Relaxed point defects in CsYSe2 (P63/mmc)

Each is one defect in a periodic cell, named by the atoms that it adds and removes. Nearby atoms may have rearranged, and its site needn't be the most stable one. Unless it was free, the lattice is the bulk crystal's, which may come from another functional.

One Se vacancy (Cs14Se27Y14, charge +1, atomic moments summing to 0.3 μB), loosely relaxed in r2SCAN:
55
Lattice="8.4851 7.3483 0 -2.1213 11.0225 0 0 0 16.6976" pbc="T T T"
Y 4.245 14.697 0.002
Se 0.006 4.893 1.541
Se 4.245 4.905 1.548
Se 2.125 8.573 1.547
Se 6.371 8.579 1.541
Se -0.002 12.249 1.541
Se 4.242 12.243 1.548
Se 6.374 15.92 1.546
Cs 2.103 6.128 4.15
Cs 6.382 6.146 4.13
Cs 0.015 9.812 4.146
Cs 6.376 13.448 4.133
Cs 2.1 13.475 4.131
Cs 0 2.453 4.156
Cs 4.251 9.78 4.15
Se 0.004 4.855 6.839
Se 4.274 4.924 6.79
Se 2.123 8.575 6.823
Se 6.402 8.596 6.843
Se -0.032 12.267 6.839
Se 4.213 12.262 6.791
Se 6.375 15.89 6.793
Y 2.223 3.737 8.273
Y 6.266 11.08 8.278
Y 6.365 18.259 8.276
Y 0.027 7.311 8.363
Y 4.263 7.389 8.364
Y 2.079 11.024 8.369
Y 4.244 14.696 8.379
Se 2.135 6.097 9.908
Se 6.394 6.143 9.905
Se -0.034 9.8 9.904
Se 4.257 9.824 9.906
Se 6.362 13.44 9.903
Se 2.091 13.494 9.904
Cs 2.122 8.571 12.547
Cs 0.004 4.883 12.552
Cs 4.259 4.908 12.555
Cs 6.379 8.584 12.554
Cs -0.017 12.257 12.554
Cs 4.236 12.258 12.556
Cs 6.359 15.905 12.556
Se -0.001 2.451 15.136
Se 2.121 6.123 15.141
Se 6.364 6.128 15.148
Se -0.002 9.8 15.141
Se 4.243 9.799 15.141
Se 2.118 13.472 15.146
Se 6.366 13.47 15.147
Y 2.125 3.677 16.695
Y 0.005 7.348 16.695
Y 4.243 7.352 16.696
Y -2.119 11.021 16.695
Y 2.121 11.021 16.695
Y 6.363 11.024 16.695

One Cs vacancy (Cs13Se28Y14, charge -1), relaxed in r2SCAN:
55
Lattice="8.4851 7.3483 0 -2.1213 11.0225 0 0 0 16.6976" pbc="T T T"
Y 4.24 14.689 0.001
Se 0.003 4.884 1.505
Se 4.246 4.907 1.538
Se 6.375 8.581 1.501
Se -0.005 12.255 1.501
Se 6.374 15.913 1.533
Se 2.122 8.578 1.554
Se 4.24 12.24 1.553
Cs 2.046 6.024 4.166
Cs 6.43 6.231 4.168
Cs 4.368 9.785 4.164
Cs -0.047 9.915 4.167
Cs 6.421 13.359 4.165
Cs 1.997 13.476 4.167
Se 0.004 4.884 6.838
Se 4.251 4.905 6.794
Se 2.122 8.576 6.786
Se 6.378 8.58 6.838
Se 4.24 12.247 6.788
Se -0.008 12.253 6.839
Se 6.371 15.911 6.799
Y 0.001 0.007 8.346
Y 2.119 3.673 8.346
Y 0.006 7.333 8.342
Y 4.253 7.359 8.34
Y 2.111 11.031 8.342
Y 6.367 11.021 8.345
Y 4.241 14.694 8.341
Se -0.001 2.452 9.918
Se 2.13 6.128 9.912
Se 6.361 6.114 9.907
Se 0.001 9.788 9.909
Se 4.232 9.8 9.91
Se 2.126 13.477 9.911
Se 6.356 13.477 9.907
Cs -0.007 4.904 12.517
Cs 4.243 4.894 12.515
Cs 2.122 8.573 12.518
Cs 6.365 8.567 12.516
Cs 4.245 12.249 12.517
Cs 0.009 12.253 12.517
Cs 6.359 15.919 12.515
Se -0.002 2.452 15.108
Se 2.135 6.127 15.12
Se 6.361 6.111 15.129
Se -0.002 9.786 15.125
Se 4.234 9.803 15.123
Se 2.123 13.48 15.122
Se 6.355 13.481 15.125
Y 0.002 0.013 16.689
Y 2.112 3.672 16.689
Y 0.011 7.328 16.691
Y 4.252 7.362 16.694
Y 2.111 11.031 16.692
Y 6.372 11.021 16.689

One Y vacancy (Cs14Se28Y13, charge -2, atomic moments summing to 0.6 μB), relaxed in r2SCAN:
55
Lattice="8.4851 7.3483 0 -2.1213 11.0225 0 0 0 16.6976" pbc="T T T"
Y 2.109 3.627 0.016
Y 4.304 7.366 0.025
Y 6.374 10.971 0.035
Se 4.237 12.274 1.52
Se 0.02 4.894 1.569
Se 4.257 4.925 1.569
Se 2.093 8.56 1.557
Se 6.204 8.673 1.642
Se 0.188 12.333 1.638
Se 6.353 15.711 1.616
Cs 0.012 2.381 4.045
Cs 2.128 6.123 4.124
Cs 6.414 6.172 4.051
Cs -0.058 9.808 4.055
Cs 4.13 9.868 4.139
Cs 6.369 13.351 4.159
Cs 2.232 13.541 4.154
Se 0.011 4.885 6.797
Se 4.254 4.914 6.798
Se 2.109 8.571 6.796
Se 6.372 8.583 6.781
Se 0.009 12.237 6.781
Se 4.245 12.246 6.842
Se 6.355 15.92 6.783
Y 0 0 8.347
Y 2.124 3.659 8.334
Y -0.014 7.355 8.336
Y 4.256 7.359 8.336
Y 2.109 11.012 8.358
Y 6.377 11.016 8.357
Y 4.24 14.711 8.359
Se 0.009 2.451 9.911
Se 2.119 6.124 9.85
Se 6.355 6.134 9.912
Se -0.007 9.787 9.912
Se 4.255 9.8 9.898
Se 2.11 13.458 9.896
Se 6.352 13.486 9.897
Cs 4.133 4.83 12.54
Cs -0.005 5.02 12.535
Cs 2.234 8.504 12.555
Cs 6.422 8.563 12.639
Cs -0.05 12.199 12.642
Cs 4.236 12.248 12.57
Cs 6.352 15.991 12.649
Se 0.012 2.661 15.078
Se 6.176 6.038 15.055
Se 0.16 9.698 15.052
Se 4.271 9.811 15.136
Se 2.107 13.447 15.125
Se 6.344 13.477 15.125
Se 2.127 6.097 15.175
Y -0.01 7.4 16.659
Y 2.061 11.006 16.669
Y 4.255 14.744 16.678

One interstitial Se atom (Cs14Se29Y14, charge -1, atomic moments summing to 0.6 μB), relaxed in r2SCAN:
57
Lattice="8.4851 7.3483 0 -2.1213 11.0225 0 0 0 16.6976" pbc="T T T"
Se -0.003 4.909 1.445
Se 6.315 8.517 1.396
Se 4.333 12.169 1.435
Se 4.275 4.919 1.46
Se 2.104 8.546 1.498
Se 0.011 12.25 1.47
Se 6.369 15.925 1.499
Cs 7.663 10.106 4.022
Cs 2.797 13.691 4.01
Cs 2.135 6.017 4.189
Cs 6.427 6.24 4.174
Cs 4.034 9.735 4.186
Cs -0.022 10.045 4.186
Cs 6.494 13.634 4.171
Se 2.043 2.694 5.293
Se -0.152 4.994 6.842
Se 4.401 4.958 6.813
Se 2.129 8.504 6.844
Se 4.262 12.159 6.833
Se 6.339 15.894 6.843
Se 6.351 8.527 6.879
Se 0.014 11.772 7.121
Y 2.115 3.541 8.008
Y -0.006 7.322 8.404
Y 4.221 7.276 8.391
Y 6.387 10.994 8.389
Y 4.24 14.636 8.368
Y 2.228 10.905 8.478
Y 6.267 18.268 8.49
Se 2.109 5.997 9.828
Se 2.104 13.435 9.846
Se 0.029 2.428 9.859
Se 6.312 6.03 9.997
Se -0.001 9.708 10.02
Se 4.304 9.716 9.994
Se 6.344 13.438 9.951
Cs 0.017 4.856 12.45
Cs 4.179 4.826 12.476
Cs 2.135 8.46 12.482
Cs 6.427 8.536 12.508
Cs 0.022 12.241 12.462
Cs 4.217 12.237 12.489
Cs 6.359 15.872 12.52
Se 0.036 2.427 15.075
Se 2.101 6.089 15.086
Se 6.367 6.091 15.076
Se 0.01 9.777 15.077
Se 4.229 9.776 15.055
Se 2.133 13.452 15.109
Se 6.372 13.455 15.075
Y 0.004 7.34 16.638
Y 4.216 7.324 16.599
Y -2.096 11.015 16.637
Y 6.386 10.988 16.574
Y 4.263 14.683 16.625
Y 2.136 3.653 16.671
Y 2.115 11.003 16.652

One interstitial Y atom (Cs14Se28Y15, charge +2, atomic moments summing to 0.7 μB), loosely relaxed in r2SCAN:
57
Lattice="8.4851 7.3483 0 -2.1213 11.0225 0 0 0 16.6976" pbc="T T T"
Se -0.018 4.914 1.498
Se 4.269 5.009 1.508
Se 2.121 8.517 1.531
Se 6.361 8.561 1.477
Se 6.392 15.95 1.516
Se -0.201 12.164 1.574
Se 4.477 12.173 1.588
Y 2.137 13.355 1.592
Cs -0.07 2.472 4.235
Cs 2.111 6.128 4.227
Cs 6.399 6.158 4.222
Cs 4.256 9.733 4.231
Cs -0.005 9.758 4.241
Cs 6.425 13.502 4.249
Cs 2.116 13.488 4.744
Se 0.016 4.894 6.808
Se 4.247 4.941 6.841
Se 2.122 8.579 6.805
Se 6.364 8.573 6.817
Se -0.036 12.231 6.837
Se 4.276 12.227 6.834
Se 6.355 15.92 6.81
Y -0.001 7.348 8.344
Y 2.107 3.686 8.386
Y 8.461 7.335 8.368
Y 4.238 7.378 8.366
Y 2.115 11.005 8.38
Y 6.388 11.013 8.363
Y 4.256 14.703 8.382
Se 0.009 2.442 9.908
Se 2.12 6.133 9.894
Se 6.342 6.121 9.905
Se -0.011 9.795 9.891
Se 4.241 9.819 9.903
Se 2.118 13.471 9.895
Se 6.361 13.468 9.89
Cs -0.013 4.921 12.404
Cs 2.115 8.58 12.419
Cs 6.363 8.58 12.406
Cs 6.364 15.915 12.406
Cs 4.223 4.867 12.457
Cs 0.042 12.241 12.463
Cs 4.21 12.279 12.468
Se -0.006 2.425 15.038
Se 6.344 6.176 15.028
Se -0.095 9.757 15.049
Se 4.295 9.785 15.037
Se 2.114 6.202 15.057
Se 6.403 13.442 15.078
Se 2.123 13.482 15.44
Y 1.866 3.863 16.468
Y 2.087 10.727 16.497
Y 4.495 14.87 16.484
Y 8.422 7.325 16.604
Y 4.253 7.419 16.617
Y 6.401 10.964 16.613
Y -0.006 7.364 16.657

Se in place of one Cs atom (Cs13Se29Y14, charge +1), relaxed in r2SCAN:
56
Lattice="8.4851 7.3483 0 -2.1213 11.0225 0 0 0 16.6976" pbc="T T T"
Y -1.985 10.987 0.048
Y 4.232 14.726 0.007
Y 6.397 11.149 0.063
Se 0.053 4.913 1.518
Se 4.218 4.91 1.528
Se 2.093 8.564 1.535
Se 0.065 12.25 1.514
Se 6.391 15.892 1.546
Se 4.237 12.296 1.556
Se 6.617 8.712 2.054
Cs 6.371 5.884 4.174
Cs 2.045 6.065 4.174
Se 7.604 9.512 4.174
Cs 3.999 9.911 4.174
Cs -0.14 9.965 4.174
Cs 6.46 13.306 4.175
Cs 1.961 13.512 4.175
Se 6.62 8.714 6.293
Se 0.054 4.914 6.83
Se 4.219 4.91 6.824
Se 2.093 8.564 6.816
Se 0.065 12.25 6.834
Se 4.236 12.293 6.794
Se 6.391 15.894 6.804
Y -1.982 10.987 8.302
Y 6.399 11.152 8.287
Y 4.234 14.724 8.342
Y 2.112 3.625 8.355
Y -0.02 7.339 8.353
Y 4.054 7.26 8.396
Y 2.16 11.038 8.353
Se -0.064 2.414 9.818
Se 6.365 6.24 9.754
Se 4.343 9.754 9.774
Se 0.022 9.801 9.92
Se 2.149 13.486 9.936
Se 6.345 13.485 9.922
Se 2.094 6.101 9.963
Cs -0.035 4.835 12.522
Cs 4.342 4.935 12.524
Cs 2.185 8.625 12.523
Cs 6.381 8.566 12.524
Cs 4.256 12.16 12.523
Cs -0.039 12.297 12.522
Cs 6.316 15.966 12.523
Se 2.094 6.102 15.084
Se 0.022 9.803 15.126
Se 2.148 13.485 15.11
Se 6.345 13.484 15.127
Se -0.062 2.415 15.229
Se 6.364 6.241 15.289
Se 4.342 9.752 15.27
Y 2.113 3.626 16.692
Y -0.02 7.341 16.695
Y 4.056 7.261 16.655
Y 2.162 11.038 16.695

Se in place of one Cs atom (Cs13Se29Y14, charge -1), loosely relaxed in r2SCAN:
56
Lattice="8.4851 7.3483 0 -2.1213 11.0225 0 0 0 16.6976" pbc="T T T"
Se 0.014 4.892 1.449
Se 6.352 8.569 1.441
Se -0.002 12.272 1.444
Se 4.222 4.898 1.487
Se 2.087 8.576 1.508
Se 4.23 12.26 1.511
Se 6.374 15.895 1.506
Cs 2.013 6.042 4.136
Cs 6.33 6.001 4.112
Cs 4.144 9.794 4.118
Cs 1.961 13.477 4.142
Cs -0.234 10.077 4.164
Cs 6.495 13.166 4.163
Se 7.407 9.149 4.74
Se 4.248 4.918 6.816
Se 2.123 8.595 6.801
Se 4.282 12.284 6.819
Se 6.403 15.936 6.826
Se 0.061 4.944 6.91
Se 6.501 8.654 6.893
Se 0.081 12.272 6.915
Y 4.182 7.332 8.348
Y 4.265 14.74 8.346
Y 2.141 3.676 8.387
Y 0.03 7.379 8.363
Y -1.99 11.019 8.399
Y 2.188 11.053 8.368
Y 6.429 11.149 8.398
Se 2.159 6.16 9.94
Se 6.378 6.19 9.862
Se 4.319 9.79 9.875
Se 2.181 13.506 9.936
Se 6.376 13.542 9.947
Se 0.032 2.472 9.954
Se 0.072 9.81 9.958
Cs 0.008 4.929 12.538
Cs 4.285 4.921 12.523
Cs 2.17 8.599 12.535
Cs 6.376 8.574 12.523
Cs 4.267 12.232 12.522
Cs 0.031 12.277 12.535
Cs 6.353 15.961 12.53
Se -0.006 2.451 15.079
Se 2.134 6.14 15.076
Se 6.359 6.12 15.103
Se -0.006 9.798 15.093
Se 4.234 9.813 15.105
Se 2.137 13.483 15.091
Se 6.346 13.478 15.097
Y 2.108 3.682 16.64
Y 0.001 7.336 16.655
Y 4.244 7.368 16.669
Y 8.471 7.36 16.676
Y 2.104 11.034 16.665
Y 6.371 11.012 16.675
Y 4.246 14.7 16.668

Se in place of one Cs atom (Cs13Se29Y14, charge -3), relaxed in r2SCAN:
56
Lattice="8.4851 7.3483 0 -2.1213 11.0225 0 0 0 16.6976" pbc="T T T"
Se 0.001 4.938 1.289
Se 6.355 8.547 1.298
Se 0.018 12.223 1.291
Se 4.246 4.915 1.504
Se 2.125 8.574 1.532
Se 4.232 12.238 1.5
Se 6.383 15.914 1.493
Se 0.002 2.5 4.167
Cs 1.88 5.799 4.168
Cs 6.584 6.474 4.168
Cs 4.702 9.774 4.169
Cs -0.183 10.168 4.168
Cs 6.567 13.108 4.17
Cs 1.649 13.482 4.168
Se 4.247 4.914 6.835
Se 2.125 8.575 6.806
Se 4.235 12.237 6.836
Se 6.387 15.915 6.846
Se 0.004 4.94 7.043
Se 6.357 8.549 7.04
Se 0.022 12.225 7.043
Y 4.245 14.696 8.346
Y 2.114 3.675 8.413
Y 0.019 7.369 8.404
Y 4.225 7.353 8.393
Y -2.116 11.023 8.433
Y 2.136 11.005 8.396
Y 6.374 11.019 8.414
Se -0.001 2.452 10.029
Se 2.139 6.132 9.993
Se 6.349 6.08 9.959
Se 0.009 9.782 10.003
Se 4.231 9.801 9.987
Se 2.158 13.484 9.95
Se 6.334 13.499 9.956
Cs 4.242 4.88 12.516
Cs -0.023 4.951 12.515
Cs 6.336 8.529 12.516
Cs 2.134 8.566 12.516
Cs 0.057 12.249 12.516
Cs 4.244 12.25 12.515
Cs 6.355 15.921 12.516
Se -0.002 2.452 15.006
Se 2.136 6.13 15.041
Se 0.008 9.785 15.028
Se 4.227 9.799 15.043
Se 6.346 6.078 15.071
Se 2.159 13.481 15.081
Se 6.332 13.497 15.078
Y 2.116 3.674 16.621
Y 0.016 7.372 16.629
Y 4.223 7.352 16.64
Y -2.12 11.02 16.6
Y 2.134 11.003 16.638
Y 6.368 11.016 16.619
Y 4.242 14.696 16.687

Se in place of one Cs atom (Cs13Se29Y14, charge -2, atomic moments summing to 0.6 μB), relaxed in r2SCAN:
56
Lattice="8.4851 7.3483 0 -2.1213 11.0225 0 0 0 16.6976" pbc="T T T"
Se 0.004 4.916 1.353
Se 6.354 8.561 1.357
Se 0.017 12.235 1.354
Se 4.249 4.911 1.517
Se 2.125 8.573 1.539
Se 4.232 12.24 1.516
Se 6.381 15.911 1.514
Se 0.006 2.5 4.167
Cs 1.934 5.884 4.168
Cs 6.533 6.398 4.168
Cs 4.568 9.771 4.168
Cs -0.124 10.086 4.168
Cs 6.518 13.197 4.168
Cs 1.784 13.48 4.168
Se 4.25 4.912 6.819
Se 2.126 8.574 6.796
Se 4.233 12.24 6.819
Se 6.382 15.911 6.824
Se 0.005 4.916 6.983
Se 6.355 8.562 6.979
Se 0.019 12.235 6.981
Y 4.244 14.695 8.341
Y 2.126 3.676 8.399
Y 4.232 7.35 8.379
Y 0.012 7.36 8.381
Y -2.119 11.02 8.403
Y 2.13 11.011 8.381
Y 6.364 11.025 8.4
Se 6.354 6.091 9.94
Se 2.151 13.478 9.941
Se 6.342 13.495 9.939
Se 0 2.45 9.988
Se 2.131 6.133 9.965
Se 0.007 9.785 9.968
Se 4.231 9.797 9.964
Cs -0.019 4.932 12.517
Cs 4.247 4.887 12.516
Cs 6.345 8.538 12.517
Cs 2.125 8.571 12.517
Cs 0.04 12.246 12.517
Cs 4.25 12.253 12.517
Cs 6.353 15.919 12.517
Se -0.001 2.448 15.045
Se 2.129 6.133 15.068
Se 6.352 6.091 15.092
Se 0.005 9.784 15.065
Se 4.23 9.797 15.07
Se 2.151 13.478 15.092
Se 6.341 13.494 15.094
Y 2.124 3.675 16.633
Y -2.12 11.019 16.63
Y 6.364 11.024 16.633
Y 4.23 7.349 16.654
Y 0.011 7.359 16.652
Y 2.129 11.01 16.652
Y 4.243 14.695 16.693

Se in place of one Y atom (Cs14Se29Y13, charge +1), relaxed in r2SCAN:
56
Lattice="8.4851 7.3483 0 -2.1213 11.0225 0 0 0 16.6976" pbc="T T T"
Se -0.019 4.919 1.537
Se 4.224 4.872 1.536
Se 6.476 8.494 1.47
Se 2.139 8.578 1.535
Se -0.135 12.179 1.464
Se 6.368 16.068 1.462
Se 4.237 12.254 1.553
Cs -0.007 2.452 4.189
Cs 2.115 6.126 4.191
Cs 6.359 6.11 4.191
Cs -0.006 9.8 4.188
Cs 4.276 9.771 4.188
Cs 2.071 13.449 4.189
Cs 6.363 13.523 4.191
Se -0.006 4.901 6.788
Se 4.239 4.895 6.789
Se 2.12 8.576 6.786
Se 6.362 8.568 6.789
Se -0.004 12.247 6.792
Se 4.238 12.247 6.774
Se 6.363 15.924 6.795
Y 2.116 3.676 8.341
Y -0.002 7.348 8.34
Y 4.235 7.35 8.34
Y 8.48 7.35 8.339
Y 2.118 11.023 8.34
Y 6.356 11.021 8.336
Y 4.237 14.694 8.338
Se -0.011 2.449 9.888
Se 2.115 6.124 9.906
Se 6.36 6.124 9.887
Se -0.011 9.8 9.89
Se 4.233 9.796 9.894
Se 2.115 13.478 9.893
Se 6.36 13.469 9.891
Cs -0.01 4.848 12.493
Cs 4.283 4.925 12.493
Cs 2.069 8.6 12.494
Cs 6.356 8.569 12.492
Cs 4.236 12.244 12.489
Cs -0.007 12.258 12.49
Cs 6.359 15.918 12.493
Se 2.107 6.116 15.122
Se 4.208 9.792 15.15
Se 6.37 13.448 15.14
Se 2.129 13.497 15.145
Se -0.017 2.296 15.226
Se 6.491 6.197 15.216
Se -0.141 9.882 15.209
Y 2.117 3.679 16.693
Y -0.003 7.341 16.687
Y 4.23 7.345 16.693
Y 2.114 11.025 16.691
Y 6.351 11.024 16.693
Y 4.237 14.691 16.685
Se 6.358 18.359 16.682

Se in place of one Y atom (Cs14Se29Y13, charge -1), loosely relaxed in r2SCAN:
56
Lattice="8.4851 7.3483 0 -2.1213 11.0225 0 0 0 16.6976" pbc="T T T"
Y 2.194 3.656 0.103
Y -0.064 7.286 0.084
Y 4.208 7.429 0.101
Y 6.312 10.966 0.091
Y 2.086 11.101 0.097
Y 4.313 14.693 0.089
Se 0.014 4.842 1.586
Se 4.279 4.945 1.583
Se 2.05 8.58 1.576
Se 6.175 8.668 1.637
Se 4.245 12.249 1.584
Se 6.368 15.727 1.634
Se 0.169 12.356 1.65
Cs -0.009 2.369 4.083
Cs 6.427 6.168 4.086
Cs -0.073 9.83 4.09
Cs 2.115 6.119 4.165
Cs 4.133 9.837 4.198
Cs 6.379 13.366 4.195
Cs 2.209 13.546 4.2
Se 0.007 4.879 6.814
Se 4.252 4.915 6.818
Se 2.095 8.57 6.815
Se 6.362 8.576 6.805
Se 0.005 12.241 6.802
Se 4.24 12.244 6.848
Se 6.354 15.915 6.806
Y 2.123 3.664 8.344
Y -0.016 7.343 8.347
Y 8.483 7.347 8.344
Y 4.239 7.358 8.344
Y 2.106 11.017 8.361
Y 6.366 11.014 8.36
Y 4.24 14.704 8.363
Se 0.004 2.447 9.911
Se 2.114 6.12 9.886
Se 6.35 6.133 9.91
Se -0.012 9.785 9.913
Se 4.235 9.799 9.908
Se 2.114 13.467 9.905
Se 6.351 13.47 9.908
Cs 4.164 4.856 12.52
Cs -0.014 4.97 12.514
Cs 2.177 8.521 12.525
Cs 6.358 8.594 12.53
Cs 0.014 12.239 12.541
Cs 6.343 15.917 12.538
Cs 4.231 12.249 12.568
Se 0.015 2.587 15.094
Se 6.215 6.091 15.085
Se 0.118 9.724 15.096
Se 2.1 6.098 15.182
Se 4.209 9.812 15.166
Se 6.346 13.447 15.152
Se 2.143 13.489 15.166
Se 8.469 7.356 15.289

Se in place of one Y atom (Cs14Se29Y13, charge -3), loosely relaxed in r2SCAN:
56
Lattice="8.4851 7.3483 0 -2.1213 11.0225 0 0 0 16.6976" pbc="T T T"
Y 4.393 7.378 0.002
Y 6.455 11.03 0.038
Y 2.103 11.058 0.02
Y 0.049 7.428 0.051
Y 4.377 14.879 0.055
Se 4.289 12.322 1.495
Se 0.106 4.884 1.585
Se 4.281 4.96 1.561
Se 2.197 8.589 1.584
Se 0.227 12.355 1.662
Se 6.212 8.861 1.82
Se 6.501 15.608 1.826
Cs 6.473 6.209 4.016
Cs 0.111 2.405 4.06
Cs 2.158 6.155 4.106
Cs 0.009 9.852 4.055
Cs 2.299 13.584 4.11
Cs 4.085 9.951 4.159
Cs 6.4 13.216 4.16
Se 0.026 4.888 6.818
Se 4.266 4.927 6.8
Se 2.125 8.578 6.808
Se 6.386 8.598 6.807
Se 0.023 12.238 6.803
Se 6.357 15.936 6.79
Se 4.257 12.255 6.869
Y 2.133 3.662 8.326
Y -0.015 7.373 8.326
Y 4.268 7.37 8.347
Y 0.007 0.009 8.369
Y 2.131 11.007 8.365
Y 6.388 11.026 8.383
Y 4.247 14.721 8.36
Se 2.098 6.153 9.827
Se 0.031 2.469 9.939
Se 6.349 6.128 9.933
Se 0.014 9.795 9.917
Se 4.277 9.806 9.925
Se 2.122 13.433 9.879
Se 6.361 13.506 9.899
Cs 3.782 4.651 12.393
Cs -0.029 5.123 12.6
Cs 2.322 8.502 12.618
Cs 4.277 12.308 12.641
Cs 6.471 15.997 12.639
Cs 6.504 8.538 12.717
Cs -0.035 12.159 12.731
Se 5.833 5.649 14.55
Se 0.053 2.764 15.021
Se 0.251 9.69 15.072
Se 4.354 9.834 15.146
Se 2.147 13.436 15.144
Se 2.152 6.154 15.221
Se 6.394 13.577 15.174
Se 7.089 6.807 16.179
Y 2.138 3.621 16.691

Se in place of one Y atom (Cs14Se29Y13, charge -2, atomic moments summing to 0.6 μB), loosely relaxed in r2SCAN:
56
Lattice="8.4851 7.3483 0 -2.1213 11.0225 0 0 0 16.6976" pbc="T T T"
Y 2.118 3.655 0.044
Y 6.384 10.981 0.041
Y -0.053 7.35 0.071
Y 4.221 7.445 0.101
Y 2.104 11.119 0.097
Y 4.291 14.734 0.085
Se 0.024 4.892 1.601
Se 4.254 4.966 1.59
Se 2.056 8.6 1.606
Se 4.263 12.274 1.57
Se 6.178 8.699 1.659
Se 0.183 12.372 1.665
Se 6.359 15.721 1.676
Cs 0.002 2.384 4.057
Cs 6.42 6.183 4.061
Cs -0.084 9.847 4.072
Cs 2.119 6.132 4.154
Cs 4.12 9.873 4.173
Cs 6.372 13.355 4.183
Cs 2.231 13.561 4.17
Se 0.011 4.876 6.803
Se 4.248 4.914 6.813
Se 2.095 8.572 6.807
Se 6.362 8.572 6.797
Se 0.004 12.239 6.802
Se 4.234 12.244 6.848
Se 6.348 15.919 6.8
Y 2.118 3.658 8.348
Y -0.021 7.342 8.341
Y 4.238 7.357 8.347
Y 8.48 7.347 8.358
Y 2.109 11.011 8.37
Y 6.371 11.007 8.359
Y 4.231 14.702 8.365
Se 0.003 2.449 9.919
Se 2.103 6.119 9.872
Se 6.339 6.131 9.918
Se -0.006 9.781 9.918
Se 4.254 9.797 9.91
Se 2.105 13.451 9.913
Se 6.344 13.458 9.89
Cs 4.086 4.815 12.517
Cs 2.267 8.495 12.525
Cs 6.34 15.87 12.52
Cs -0.014 5.038 12.558
Cs 6.433 8.587 12.642
Cs -0.058 12.218 12.649
Cs 4.229 12.245 12.592
Se 6.033 6.04 15.033
Se 0.296 9.689 15.047
Se 0.016 2.74 15.079
Se 2.107 6.149 15.211
Se 4.24 9.839 15.168
Se 2.138 13.489 15.166
Se 6.33 13.516 15.161
Se 6.335 17.892 15.268

Cs in place of one Se atom (Cs15Se27Y14, charge +1), loosely relaxed in r2SCAN:
56
Lattice="8.4851 7.3483 0 -2.1213 11.0225 0 0 0 16.6976" pbc="T T T"
Y 0.012 7.342 0.029
Y 4.252 7.364 0.025
Y 2.113 11.019 0.019
Y 4.245 14.698 0.036
Se 0.018 4.869 1.526
Se 6.392 8.599 1.523
Se -0.029 12.249 1.521
Se 4.242 4.922 1.558
Se 2.128 8.573 1.564
Se 4.23 12.226 1.558
Se 6.393 15.918 1.562
Cs 6.469 6.207 4.096
Cs 6.374 13.354 4.099
Cs 2.01 13.525 4.085
Cs -0.006 2.457 4.178
Cs 2.078 6.14 4.2
Cs 4.262 9.736 4.185
Cs 0.06 9.833 4.183
Se 4.478 5.082 6.643
Se 3.981 12.363 6.628
Se 6.42 15.664 6.651
Se 2.143 8.58 6.822
Se 0.014 4.782 6.884
Se 6.484 8.669 6.94
Se -0.131 12.308 6.905
Y 2.543 3.86 8.046
Y 5.939 11.233 8.07
Y 6.374 17.926 8.057
Y 0.063 7.249 8.373
Y 4.303 7.431 8.38
Y 2.021 11.025 8.374
Y 4.237 14.696 8.38
Se 2.155 5.999 9.888
Se 6.453 6.169 9.922
Se -0.103 9.78 9.906
Se 4.258 9.84 9.919
Se 6.404 13.334 9.893
Se 2.068 13.488 9.912
Cs -0.009 2.622 10.008
Cs 4.272 4.876 12.514
Cs 2.117 8.562 12.455
Cs 4.248 12.276 12.502
Cs 6.332 15.881 12.519
Cs 0.016 5.113 12.722
Cs 6.221 8.483 12.684
Cs 0.147 12.15 12.667
Se 0.002 2.455 15.062
Se 4.214 9.811 15.149
Se 2.157 6.145 15.163
Se 6.359 6.104 15.169
Se 0.002 9.763 15.15
Se 2.139 13.475 15.166
Se 6.346 13.484 15.177
Y 2.136 3.681 16.692
Y -2.119 11.009 16.686
Y 6.355 11.03 16.691

Cs in place of one Se atom (Cs15Se27Y14, charge +3), relaxed in r2SCAN:
56
Lattice="8.4851 7.3483 0 -2.1213 11.0225 0 0 0 16.6976" pbc="T T T"
Y 2.133 3.672 -0.001
Y 0.013 7.332 0.033
Y 4.244 7.35 0.035
Y -2.118 11.001 0.001
Y 2.112 11.007 0.035
Y 6.355 11.017 -0.001
Y 4.245 14.687 0.05
Se 0.016 4.862 1.525
Se 6.385 8.587 1.527
Se -0.025 12.241 1.528
Se 4.237 4.91 1.564
Se 2.125 8.562 1.571
Se 4.232 12.217 1.563
Se 6.392 15.907 1.563
Cs 6.448 6.171 4.023
Cs 6.376 13.359 4.023
Cs 2.034 13.504 4.026
Cs 0.002 2.443 4.084
Cs 2.076 6.136 4.105
Cs 4.247 9.735 4.106
Cs 0.045 9.817 4.102
Se 4.497 5.069 6.692
Se 3.968 12.362 6.693
Se 6.401 15.603 6.689
Se 2.126 8.563 6.878
Se -0.132 12.306 6.945
Se 0.017 4.739 6.958
Se 6.497 8.648 6.956
Y 2.513 3.899 8.026
Y 5.971 11.232 8.029
Y 6.378 17.907 8.018
Y 0.075 7.232 8.387
Y 4.307 7.451 8.389
Y 1.992 11.01 8.388
Y 4.245 14.687 8.425
Se 2.174 6.01 9.89
Se 6.48 6.183 9.879
Se -0.119 9.8 9.889
Se 4.304 9.885 9.885
Se 6.366 13.334 9.877
Se 2.009 13.525 9.883
Cs 0.003 2.421 10.09
Cs 4.284 4.88 12.627
Cs 2.12 8.563 12.581
Cs 4.234 12.273 12.63
Cs 6.341 15.886 12.628
Cs 0.008 5.086 12.804
Cs 6.184 8.465 12.811
Cs 0.177 12.132 12.811
Se -0.001 2.438 15.077
Se 2.152 6.136 15.17
Se 6.359 6.092 15.196
Se 0.003 9.752 15.173
Se 4.207 9.803 15.173
Se 2.143 13.47 15.194
Se 6.347 13.477 15.193
